Relaxed structures from a DFT study of Ga on As's site at the As core of the 30° Shockley partial in GaAs (F-43m)

They can include metastable forms and reference structures, such as a clean host or a free molecule. Learned potentials proposed many of the starting structures, and made any amorphous part.

The defect in the dipole's cell (As287Ga289, charge +2), relaxed in r2SCAN:
576
Lattice="21.4436 -19.6645 0.9696 20.3312 19.6645 -0.8532 0 0 16.0337" pbc="T T T"
As 12.496 9.418 -0.364
Ga 28.72 10.217 -0.285
As 17.181 6.127 -0.188
As 24.145 6.123 -0.154
Ga 19.506 6.939 -0.155
Ga 26.453 6.934 -0.206
As 19.487 9.396 -0.168
As 26.423 9.387 -0.21
Ga 14.83 10.219 -0.236
Ga 21.806 10.211 -0.162
As 14.86 12.679 -0.208
Ga 24.129 13.493 -0.154
Ga 17.243 3.674 -0.122
Ga 24.211 3.67 -0.099
As 21.817 12.67 -0.126
Ga 17.191 13.488 -0.136
As 24.176 15.952 -0.078
Ga 22.014 0.4 0.042
As 17.261 15.945 -0.047
Ga 19.592 16.778 -0.023
As 12.794 -0.488 0.116
Ga 26.861 -2.856 0.237
Ga 12.949 -2.964 0.29
As 31.646 -3.583 0.395
Ga 10.737 -6.339 0.489
Ga 31.626 -6.064 0.495
As 10.738 -3.942 0.506
As 8.393 -7.012 0.602
Ga 6.146 -2.857 0.717
As 6.214 -0.377 0.834
Ga 34.003 -2.811 0.86
Ga 3.944 0.45 0.954
As 41.231 -0.421 1.1
Ga 38.938 0.412 1.167
As 4.22 2.895 1.209
As 34.166 -0.37 1.289
Ga 6.566 3.725 1.299
As 6.632 6.176 1.378
Ga 34.493 3.74 1.511
As 34.53 6.181 1.543
Ga 8.981 6.944 1.556
Ga 11.329 10.261 1.616
As 11.396 2.802 1.68
As 32.192 2.99 1.681
As 13.678 6.13 1.718
Ga 29.906 6.99 1.675
As 29.89 9.429 1.696
Ga 13.71 3.672 1.801
As 27.618 6.132 1.79
Ga 16.007 6.944 1.803
As 15.998 9.402 1.781
As 22.956 9.388 1.839
Ga 18.324 10.213 1.834
Ga 25.265 10.2 1.803
As 25.261 12.651 1.835
As 9.51 -0.664 1.924
As 18.413 2.854 1.905
As 25.376 2.857 1.909
Ga 20.731 3.668 1.916
Ga 27.676 3.676 1.852
As 20.669 6.121 1.858
Ga 22.983 6.934 1.85
As 18.345 12.672 1.87
Ga 20.665 13.49 1.887
As 23.209 -0.417 2.043
As 30.043 -0.408 1.955
Ga 18.526 0.404 2.04
Ga 25.513 0.404 2.008
As 20.724 15.949 1.973
Ga 23.044 16.781 1.951
As 16.206 -0.424 2.074
Ga 11.662 0.381 2.127
As 18.735 -16.79 2.213
Ga 21.046 -15.955 2.176
As 21.04 -3.683 2.186
Ga 16.394 -2.876 2.209
Ga 23.353 -2.869 2.19
As 21.111 -13.5 2.256
Ga 16.501 -12.675 2.317
Ga 23.429 -12.677 2.265
As 16.506 -10.224 2.339
As 23.453 -10.221 2.291
Ga 18.813 -9.408 2.293
Ga 25.776 -9.404 2.334
As 18.791 -6.954 2.274
As 25.769 -6.948 2.306
Ga 21.102 -6.138 2.257
As 14.107 -3.71 2.308
As 28.053 -3.674 2.284
Ga 30.375 -2.82 2.322
Ga 14.152 -6.168 2.354
Ga 28.095 -6.13 2.378
Ga 32.171 0.65 2.384
As 30.45 -10.245 2.482
Ga 11.882 -9.466 2.476
As 11.869 -7.029 2.51
As 32.796 -6.928 2.534
Ga 9.563 -3.029 2.467
Ga 7.23 -6.201 2.619
As 7.248 -3.76 2.68
Ga 35.138 -6.15 2.755
As 35.196 -3.691 2.844
Ga 7.483 0.408 2.818
Ga 37.551 -2.892 2.934
As 2.858 -0.417 2.965
Ga 0.564 0.423 3.031
As 37.795 -0.439 3.151
Ga 35.509 0.363 3.256
As 7.779 2.835 3.273
As 35.621 2.849 3.467
Ga 10.149 3.598 3.607
As 10.157 6.082 3.592
Ga 33.383 6.974 3.569
As 12.493 9.411 3.646
Ga 31.084 3.843 3.694
As 31.05 6.256 3.683
Ga 12.485 6.937 3.697
Ga 28.734 10.218 3.721
As 14.913 2.852 3.838
As 28.838 2.86 3.844
As 17.182 6.127 3.822
Ga 26.459 6.945 3.8
As 19.486 9.395 3.84
As 26.428 9.396 3.796
Ga 14.825 10.222 3.773
Ga 21.803 10.21 3.847
As 14.85 12.685 3.803
As 21.905 2.854 3.929
Ga 17.237 3.673 3.891
Ga 24.211 3.67 3.907
As 24.152 6.124 3.851
Ga 19.504 6.939 3.855
As 21.816 12.668 3.882
Ga 17.182 13.488 3.877
Ga 24.13 13.487 3.856
As 24.18 15.947 3.933
As 19.735 -0.417 4.04
Ga 22.037 0.403 4.029
Ga 28.912 0.38 3.98
As 17.243 15.946 3.973
Ga 19.571 16.776 3.99
As 26.624 -0.419 4.055
Ga 15.043 0.406 4.083
As 22.186 -16.78 4.177
Ga 17.581 -15.966 4.233
Ga 24.512 -15.944 4.189
As 17.571 -3.69 4.209
As 24.53 -3.685 4.217
Ga 19.871 -2.869 4.178
As 12.737 -0.442 4.197
As 17.644 -13.508 4.304
As 24.586 -13.489 4.272
Ga 19.953 -12.683 4.267
Ga 26.914 -12.663 4.341
As 19.97 -10.226 4.294
Ga 22.285 -9.407 4.291
As 15.329 -6.97 4.34
As 22.268 -6.951 4.27
Ga 17.63 -6.145 4.277
Ga 24.588 -6.139 4.295
Ga 12.934 -2.894 4.306
Ga 26.849 -2.864 4.253
As 13.055 -10.258 4.447
As 26.95 -10.205 4.355
Ga 15.351 -9.42 4.354
As 29.301 -6.924 4.408
As 31.663 -3.58 4.4
Ga 29.286 -9.397 4.46
Ga 10.682 -6.175 4.504
Ga 31.632 -6.062 4.501
As 10.65 -3.71 4.529
As 8.384 -7 4.606
Ga 6.167 -2.904 4.729
Ga 34.044 -2.848 4.855
As 6.376 -0.436 4.852
Ga 32.255 0.645 4.87
Ga 4.072 0.424 4.956
As 41.166 -0.423 5.127
Ga 38.873 0.414 5.206
As 4.242 2.882 5.209
As 34.381 -0.435 5.285
Ga 6.589 3.691 5.266
As 6.641 6.152 5.37
Ga 34.514 3.741 5.489
As 32.228 2.97 5.643
As 34.541 6.179 5.551
Ga 8.981 6.941 5.555
Ga 11.327 10.262 5.623
As 11.373 2.786 5.703
As 13.67 6.116 5.729
Ga 29.901 6.999 5.713
As 29.889 9.436 5.716
Ga 13.709 3.652 5.807
Ga 27.666 3.682 5.83
As 27.613 6.137 5.799
Ga 16.001 6.937 5.81
As 15.995 9.397 5.787
As 22.957 9.388 5.847
Ga 18.321 10.208 5.841
Ga 25.267 10.196 5.812
As 25.258 12.647 5.848
As 18.429 2.859 5.909
As 25.368 2.857 5.918
Ga 20.74 3.673 5.923
As 20.675 6.125 5.864
Ga 22.988 6.935 5.855
As 18.344 12.666 5.876
Ga 20.663 13.486 5.893
As 16.303 -0.424 6.047
As 30.239 -0.351 5.95
Ga 18.588 0.409 6.033
Ga 25.472 0.403 6.042
As 20.721 15.944 5.975
Ga 23.035 16.781 5.953
As 23.178 -0.419 6.063
As 18.719 -16.789 6.226
Ga 21.032 -15.953 6.189
As 21.037 -3.683 6.197
Ga 16.411 -2.877 6.206
Ga 23.348 -2.869 6.2
As 21.104 -13.498 6.265
Ga 16.508 -12.673 6.322
Ga 23.422 -12.67 6.274
As 16.509 -10.224 6.349
As 23.452 -10.214 6.3
Ga 18.816 -9.407 6.303
Ga 25.776 -9.394 6.346
As 18.791 -6.953 6.284
As 25.776 -6.936 6.315
Ga 14.165 -6.173 6.348
Ga 21.1 -6.138 6.267
As 14.125 -3.719 6.283
As 28.075 -3.653 6.288
Ga 30.403 -2.784 6.321
Ga 11.613 0.38 6.255
As 11.875 -7.027 6.449
Ga 28.106 -6.115 6.384
As 30.45 -10.249 6.488
Ga 11.882 -9.464 6.45
As 32.792 -6.927 6.545
Ga 7.23 -6.217 6.635
Ga 9.526 -3.022 6.628
As 7.226 -3.776 6.721
Ga 35.133 -6.148 6.775
As 35.182 -3.689 6.88
As 2.861 -0.415 6.928
Ga 37.533 -2.88 6.956
Ga 0.577 0.425 7.002
Ga 7.344 0.436 6.958
As 9.51 -0.623 7.249
As 37.716 -0.421 7.207
Ga 35.415 0.437 7.345
As 7.75 2.859 7.289
As 35.603 2.893 7.489
Ga 10.137 3.612 7.617
As 10.149 6.091 7.599
Ga 33.377 6.975 7.572
Ga 31.085 3.722 7.681
As 31.07 6.175 7.681
Ga 12.482 6.94 7.702
As 12.493 9.413 7.653
Ga 28.724 10.221 7.732
As 14.94 2.855 7.841
As 28.81 2.884 7.841
As 17.19 6.135 7.828
Ga 26.454 6.937 7.811
As 19.487 9.398 7.849
As 26.425 9.389 7.806
Ga 14.828 10.217 7.78
As 14.858 12.678 7.81
Ga 28.993 0.439 7.914
As 21.905 2.855 7.942
Ga 17.253 3.684 7.892
Ga 24.212 3.672 7.918
As 24.146 6.125 7.862
Ga 19.51 6.944 7.861
Ga 21.804 10.209 7.855
As 21.808 12.665 7.892
Ga 17.19 13.487 7.882
Ga 24.119 13.479 7.866
As 24.144 15.935 7.944
As 26.69 -0.406 8.031
Ga 15.207 0.415 8.049
As 17.259 15.944 7.973
Ga 19.59 16.778 7.999
As 12.966 -0.463 8.132
As 19.725 -0.415 8.07
Ga 22.024 0.402 8.057
As 22.19 -16.78 8.177
Ga 17.58 -15.962 8.25
Ga 24.517 -15.946 8.183
As 17.569 -3.69 8.219
As 24.537 -3.675 8.223
Ga 19.87 -2.868 8.19
As 17.643 -13.505 8.316
As 24.586 -13.491 8.272
Ga 19.952 -12.682 8.278
Ga 26.918 -12.681 8.335
As 19.972 -10.224 8.304
Ga 22.286 -9.404 8.301
As 15.323 -6.972 8.348
As 22.272 -6.947 8.278
Ga 17.626 -6.146 8.288
Ga 24.591 -6.131 8.301
Ga 12.988 -2.926 8.296
Ga 26.859 -2.854 8.253
As 13.038 -10.243 8.449
As 26.95 -10.217 8.358
Ga 15.344 -9.424 8.362
As 29.296 -6.927 8.417
As 31.645 -3.582 8.412
Ga 29.283 -9.4 8.465
Ga 10.734 -6.317 8.489
Ga 31.625 -6.064 8.511
As 10.761 -3.905 8.495
As 8.394 -7.009 8.616
Ga 6.107 -2.9 8.743
Ga 34.003 -2.811 8.877
As 6.142 -0.424 8.888
Ga 3.905 0.449 8.99
As 41.228 -0.422 9.126
Ga 38.937 0.411 9.188
As 4.216 2.893 9.221
As 34.169 -0.371 9.307
Ga 6.574 3.699 9.28
As 6.631 6.157 9.384
Ga 34.493 3.738 9.528
As 34.532 6.179 9.561
Ga 8.974 6.943 9.564
Ga 11.327 10.259 9.631
As 11.419 2.819 9.683
As 32.192 2.989 9.696
As 13.685 6.137 9.73
Ga 29.908 6.991 9.692
As 29.892 9.431 9.713
As 9.581 -0.626 9.782
Ga 13.734 3.682 9.8
As 27.619 6.135 9.807
Ga 16.013 6.95 9.816
As 16.001 9.406 9.798
Ga 25.271 10.205 9.819
As 18.424 2.859 9.921
As 25.376 2.858 9.927
Ga 20.738 3.674 9.934
Ga 27.676 3.678 9.869
As 20.674 6.127 9.874
Ga 22.988 6.939 9.867
As 22.961 9.393 9.856
Ga 18.326 10.216 9.851
As 18.346 12.673 9.889
As 25.268 12.658 9.852
Ga 20.667 13.49 9.908
As 30.041 -0.407 9.97
Ga 11.76 0.405 10.048
Ga 25.513 0.404 10.027
As 20.726 15.948 9.997
Ga 23.045 16.781 9.98
As 16.287 -0.423 10.098
As 23.21 -0.415 10.064
Ga 18.579 0.41 10.073
As 18.732 -16.79 10.232
Ga 21.041 -15.954 10.194
As 21.042 -3.682 10.205
Ga 16.419 -2.877 10.222
Ga 23.354 -2.867 10.208
As 21.108 -13.499 10.273
Ga 16.502 -12.676 10.334
Ga 23.426 -12.676 10.28
As 23.451 -10.219 10.308
Ga 18.815 -9.408 10.31
Ga 25.773 -9.401 10.347
As 18.793 -6.954 10.291
As 25.767 -6.944 10.321
Ga 21.103 -6.137 10.275
As 14.134 -3.721 10.304
As 28.051 -3.672 10.3
Ga 30.374 -2.82 10.338
As 16.508 -10.226 10.356
Ga 14.166 -6.176 10.362
Ga 28.094 -6.128 10.394
Ga 9.567 -3.019 10.426
Ga 32.171 0.649 10.4
As 30.447 -10.247 10.497
Ga 11.884 -9.465 10.48
As 11.877 -7.027 10.5
As 32.795 -6.929 10.551
Ga 7.241 -6.196 10.636
As 7.258 -3.748 10.697
Ga 35.137 -6.151 10.772
Ga 7.491 0.414 10.777
As 35.195 -3.692 10.862
Ga 37.551 -2.893 10.953
As 2.847 -0.418 11.003
Ga 0.558 0.424 11.062
As 37.794 -0.439 11.172
Ga 35.509 0.362 11.276
As 7.784 2.839 11.272
As 35.621 2.849 11.485
Ga 10.146 3.609 11.593
As 10.156 6.09 11.601
Ga 33.383 6.978 11.584
Ga 31.086 3.841 11.711
As 31.051 6.256 11.699
Ga 12.485 6.938 11.706
As 12.493 9.412 11.662
Ga 28.738 10.221 11.738
As 17.184 6.129 11.837
Ga 26.462 6.947 11.818
As 26.432 9.402 11.813
Ga 14.826 10.221 11.789
As 14.85 12.685 11.821
As 14.913 2.854 11.851
As 21.908 2.856 11.948
As 28.839 2.86 11.86
Ga 17.245 3.675 11.906
Ga 24.213 3.672 11.926
As 24.154 6.128 11.869
Ga 19.508 6.942 11.871
As 19.491 9.399 11.857
Ga 21.81 10.215 11.864
As 21.828 12.675 11.9
Ga 17.183 13.488 11.895
Ga 24.144 13.498 11.876
Ga 28.912 0.379 11.997
As 17.243 15.946 11.992
As 24.213 15.961 11.954
Ga 19.572 16.775 12.011
As 12.768 -0.464 12.133
As 19.748 -0.417 12.079
As 26.624 -0.419 12.073
Ga 15.089 0.412 12.068
Ga 22.048 0.404 12.06
As 22.185 -16.778 12.193
Ga 24.511 -15.943 12.2
As 17.576 -3.693 12.231
As 24.53 -3.685 12.236
Ga 19.876 -2.87 12.2
Ga 17.58 -15.966 12.251
As 17.644 -13.508 12.323
As 24.584 -13.487 12.287
Ga 19.952 -12.683 12.285
Ga 26.911 -12.662 12.341
As 19.969 -10.225 12.313
Ga 22.284 -9.407 12.309
As 22.267 -6.951 12.288
Ga 17.633 -6.147 12.297
Ga 24.588 -6.139 12.312
Ga 12.959 -2.925 12.295
Ga 26.85 -2.864 12.271
As 26.949 -10.203 12.364
Ga 15.353 -9.421 12.371
As 15.331 -6.972 12.358
As 29.3 -6.923 12.424
As 31.662 -3.58 12.416
As 13.054 -10.252 12.459
Ga 29.285 -9.396 12.474
Ga 10.693 -6.187 12.491
Ga 31.631 -6.063 12.517
As 10.672 -3.721 12.486
As 8.392 -6.992 12.622
Ga 6.209 -2.876 12.764
Ga 34.042 -2.848 12.871
As 6.459 -0.407 12.873
Ga 32.254 0.644 12.885
Ga 4.117 0.427 12.965
As 41.162 -0.423 13.152
Ga 38.871 0.415 13.228
As 4.248 2.888 13.218
As 34.38 -0.436 13.302
Ga 6.582 3.721 13.257
As 6.641 6.174 13.374
Ga 34.513 3.744 13.506
As 34.539 6.183 13.568
Ga 8.985 6.947 13.57
Ga 11.329 10.264 13.639
As 11.34 2.807 13.706
As 32.228 2.969 13.661
As 13.662 6.117 13.743
Ga 29.903 6.998 13.73
As 29.89 9.437 13.733
Ga 13.717 3.651 13.825
Ga 27.668 3.681 13.848
As 27.614 6.138 13.816
Ga 16.002 6.933 13.826
As 15.994 9.394 13.804
Ga 25.279 10.211 13.829
As 18.423 2.858 13.928
As 25.37 2.857 13.936
Ga 20.74 3.673 13.942
As 20.676 6.128 13.882
Ga 22.992 6.94 13.873
As 22.966 9.398 13.864
Ga 18.323 10.206 13.858
As 18.347 12.666 13.893
As 25.283 12.671 13.866
Ga 20.669 13.488 13.91
As 30.24 -0.352 13.966
As 20.733 15.947 13.991
Ga 23.052 16.787 13.969
As 16.267 -0.43 14.07
As 23.184 -0.42 14.09
Ga 11.678 0.411 14.114
Ga 18.571 0.408 14.06
Ga 25.477 0.402 14.064
As 18.721 -16.787 14.244
Ga 21.035 -15.952 14.206
As 21.038 -3.685 14.22
Ga 16.403 -2.886 14.224
Ga 23.349 -2.871 14.22
As 21.105 -13.497 14.283
Ga 16.507 -12.671 14.341
Ga 23.424 -12.67 14.29
As 23.453 -10.214 14.317
Ga 18.815 -9.407 14.322
As 18.789 -6.953 14.306
As 25.777 -6.938 14.331
Ga 21.1 -6.139 14.287
As 14.114 -3.719 14.304
As 28.076 -3.654 14.305
Ga 30.404 -2.785 14.338
As 16.507 -10.222 14.369
Ga 25.778 -9.397 14.361
Ga 14.162 -6.175 14.364
Ga 28.107 -6.116 14.402
As 30.451 -10.244 14.503
Ga 11.882 -9.459 14.465
As 11.869 -7.02 14.462
As 32.793 -6.926 14.561
Ga 9.674 -2.969 14.601
Ga 7.261 -6.176 14.655
As 7.317 -3.717 14.744
Ga 35.133 -6.147 14.792
As 35.181 -3.688 14.897
As 2.888 -0.408 14.933
Ga 37.531 -2.88 14.973
Ga 0.593 0.426 15.015
Ga 7.482 0.567 14.958
As 37.711 -0.42 15.225
As 7.73 2.965 15.311
Ga 9.523 -0.674 15.425
Ga 35.412 0.439 15.362
As 35.603 2.896 15.505
As 10.157 6.105 15.616
Ga 33.375 6.982 15.59
Ga 10.129 3.63 15.653
Ga 31.087 3.722 15.698
As 31.07 6.175 15.699
Ga 12.486 6.947 15.724
Ga 28.998 0.438 15.932
As 14.912 2.851 15.864
As 28.812 2.883 15.859
As 26.695 -0.407 16.05
Ga 15.109 0.41 16.041
As 21.903 2.853 15.959
As 19.708 -0.418 16.091
As 22.199 -16.778 16.192
Ga 24.527 -15.945 16.201
As 17.557 -3.689 16.242
As 24.54 -3.679 16.241
Ga 19.861 -2.871 16.208
Ga 17.581 -15.961 16.266
As 17.643 -13.504 16.334
As 24.59 -13.49 16.289
Ga 19.953 -12.682 16.296
As 19.972 -10.225 16.321
Ga 22.287 -9.405 16.318
As 22.274 -6.949 16.296
Ga 17.618 -6.145 16.307
Ga 24.594 -6.135 16.319
Ga 26.921 -12.679 16.353
As 26.952 -10.216 16.375
Ga 15.339 -9.419 16.381
As 15.313 -6.966 16.372
As 29.297 -6.928 16.434
As 13.032 -10.235 16.469
Ga 29.285 -9.401 16.483
